Relaxed structures: Cmcm CaAg(111) on F-43m AlSb(110)

3 cells of CaAg(111) on 4 of AlSb(110), with [11-2] along [1-1-2]; the film is strained by +2.9% and −3.1% in the plane and +0.6% along its normal. The learned potential PET-MAD placed the film on the substrate, for up to three pairs of terminations. DFT then relaxed up to 6 Å on each side of the interface, with the rest of the substrate held and the rest of the film rigid, and the same atoms of each slab alone.

The interface (24 Ag, 44 Al, 24 Ca and 44 Sb atoms), relaxed in r2SCAN+rVV10:
136
Lattice="4.3594 6.1652 0 -13.0783 6.1652 0 0 0 48" pbc="T T F"
Sb -2.184 1.735 7.231
Sb -10.903 7.9 7.231
Sb -6.543 7.9 7.231
Sb -2.184 7.9 7.231
Al -0.007 0.486 8.041
Al -8.726 6.652 8.041
Al -4.366 6.652 8.041
Al -0.007 6.652 8.041
Al -2.177 3.056 9.558
Al -10.896 9.221 9.558
Al -6.537 9.221 9.558
Al -2.177 9.221 9.558
Sb -8.717 4.606 9.697
Sb -4.357 4.606 9.697
Sb 0.002 4.606 9.697
Sb -8.717 10.772 9.697
Sb -2.178 1.571 11.811
Sb -10.897 7.736 11.811
Sb -6.538 7.736 11.811
Sb -2.178 7.736 11.811
Al -0.001 0.02 11.857
Al -8.72 6.186 11.857
Al -4.36 6.186 11.857
Al -0.001 6.186 11.857
Al -6.539 3.083 14.014
Al -2.18 3.083 14.014
Al 2.18 3.083 14.014
Sb -8.719 4.624 14.014
Sb -4.359 4.624 14.014
Sb 0 4.624 14.014
Al -6.539 9.248 14.014
Sb -8.719 10.789 14.014
Al 0 0 16.193
Sb -2.18 1.541 16.193
Al -8.719 6.165 16.193
Al -4.359 6.165 16.193
Al 0 6.165 16.193
Sb -10.899 7.706 16.193
Sb -6.539 7.707 16.193
Sb -2.18 7.707 16.193
Al -6.539 3.083 18.373
Al -2.18 3.083 18.373
Al 2.18 3.083 18.373
Sb -8.719 4.624 18.373
Sb -4.359 4.624 18.373
Sb 0 4.624 18.373
Al -6.539 9.248 18.373
Sb -8.719 10.789 18.373
Al 0 0 20.553
Sb -2.18 1.541 20.553
Al -8.719 6.165 20.553
Al -4.359 6.165 20.553
Al 0 6.165 20.553
Sb -10.899 7.706 20.553
Sb -6.539 7.707 20.553
Sb -2.18 7.707 20.553
Al -6.539 3.083 22.733
Al -2.18 3.083 22.733
Al 2.18 3.083 22.733
Sb -8.719 4.624 22.733
Sb -4.359 4.624 22.733
Sb 0 4.624 22.733
Al -6.539 9.248 22.733
Sb -8.719 10.789 22.733
Al -0.024 0.047 24.86
Sb -2.234 1.531 24.901
Al -0.057 6.149 24.93
Al -8.663 6.211 24.878
Sb -10.891 7.688 24.859
Sb -6.465 7.708 24.887
Sb -2.205 7.71 24.906
Al -4.328 6.102 24.967
Al -6.483 9.433 26.904
Al 2.126 3.116 26.965
Sb -8.755 10.799 26.966
Sb -0.068 4.623 27.129
Sb -8.623 4.757 27.101
Al -2.19 9.207 27.105
Al -2.175 2.912 27.163
Sb -4.381 4.596 27.222
Sb -11.023 7.779 29.119
Al -8.604 6.531 29.181
Sb -2.212 7.607 29.239
Sb -6.555 8.306 29.261
Al -8.456 11.946 29.35
Sb -2.016 1.393 29.47
Al 0.242 5.908 29.511
Al -4.825 6.232 29.468
Ca -2.409 4.498 29.939
Ca -3.948 9.933 30.796
Ca -10.055 9.899 31.207
Ag -9.775 6.533 31.453
Ag -7.105 10.485 31.727
Ag -4.996 4.562 31.814
Ag -3.811 7.157 31.756
Ag 0.082 4.474 31.888
Ca 0.362 1.168 31.977
Ca -6.914 7.057 32.049
Ca -0.758 7.568 31.981
Ag -2.228 2.662 32.187
Ag -5.359 8.96 33.727
Ag 1.832 2.928 33.955
Ag -3.993 3.005 34.197
Ca -9.873 6.01 34.313
Ca 1.816 6.108 34.274
Ca -3.969 6.049 34.395
Ca -6.896 3.557 34.726
Ca -1.012 3.603 34.832
Ca -8.282 9.694 34.752
Ag 0.357 0.704 35.129
Ag -6.887 6.845 35.13
Ag -1.064 6.885 35.116
Ag -11.18 5.275 36.982
Ag -5.368 5.275 36.982
Ag 0.445 5.275 36.982
Ca -3.963 2.355 37.193
Ca -11.229 8.521 37.193
Ca -5.416 8.521 37.193
Ca -8.277 5.999 37.839
Ca -2.464 5.999 37.839
Ca 3.348 5.999 37.839
Ag -1.055 3.086 38.039
Ag -8.321 9.251 38.039
Ag -2.508 9.251 38.039
Ag 0.52 1.619 39.941
Ag -6.746 7.785 39.941
Ag -0.933 7.785 39.941
Ca -5.335 4.876 40.103
Ca 0.478 4.876 40.103
Ca -6.788 11.041 40.103
Ca -2.406 2.363 40.723
Ca -9.672 8.528 40.723
Ca -3.859 8.528 40.723
Ag -8.261 5.595 40.848
Ag -2.448 5.596 40.848
Ag 3.365 5.596 40.848

The strained slab of Cmcm CaAg(111) alone (24 Ag and 24 Ca atoms), relaxed in r2SCAN+rVV10:
48
Lattice="4.3594 6.1652 0 -13.0783 6.1652 0 0 0 23.04" pbc="T T F"
Ag -9.861 6.549 6.707
Ag 1.764 6.55 6.706
Ag -4.047 6.552 6.709
Ca -2.632 3.631 6.798
Ca -9.898 9.794 6.8
Ca -4.085 9.795 6.8
Ca 0.299 1.099 7.463
Ca -6.966 7.264 7.463
Ca -1.152 7.266 7.464
Ag -5.554 4.381 7.663
Ag 0.258 4.378 7.662
Ag -7.009 10.544 7.663
Ag -3.992 2.893 9.499
Ag 1.82 2.891 9.499
Ag -5.446 9.056 9.499
Ca -9.823 6.155 9.714
Ca -4.009 6.155 9.715
Ca 1.803 6.154 9.714
Ca -6.892 3.643 10.373
Ca -1.079 3.643 10.372
Ca -8.346 9.808 10.373
Ag 0.371 0.718 10.571
Ag -6.894 6.883 10.571
Ag -1.081 6.885 10.572
Ag -11.171 5.393 12.461
Ag -5.358 5.393 12.461
Ag 0.454 5.393 12.461
Ca -3.953 2.472 12.672
Ca -11.219 8.638 12.672
Ca -5.407 8.638 12.672
Ca -8.267 6.116 13.317
Ca -2.455 6.117 13.317
Ca 3.358 6.117 13.317
Ag -1.045 3.203 13.518
Ag -8.311 9.368 13.518
Ag -2.498 9.368 13.518
Ag 0.529 1.736 15.42
Ag -6.736 7.902 15.42
Ag -0.924 7.902 15.42
Ca -5.325 4.993 15.582
Ca 0.487 4.993 15.582
Ca -6.779 11.158 15.582
Ca -2.397 2.48 16.202
Ca -9.662 8.645 16.202
Ca -3.85 8.645 16.202
Ag -8.251 5.713 16.326
Ag -2.438 5.713 16.326
Ag 3.374 5.713 16.326
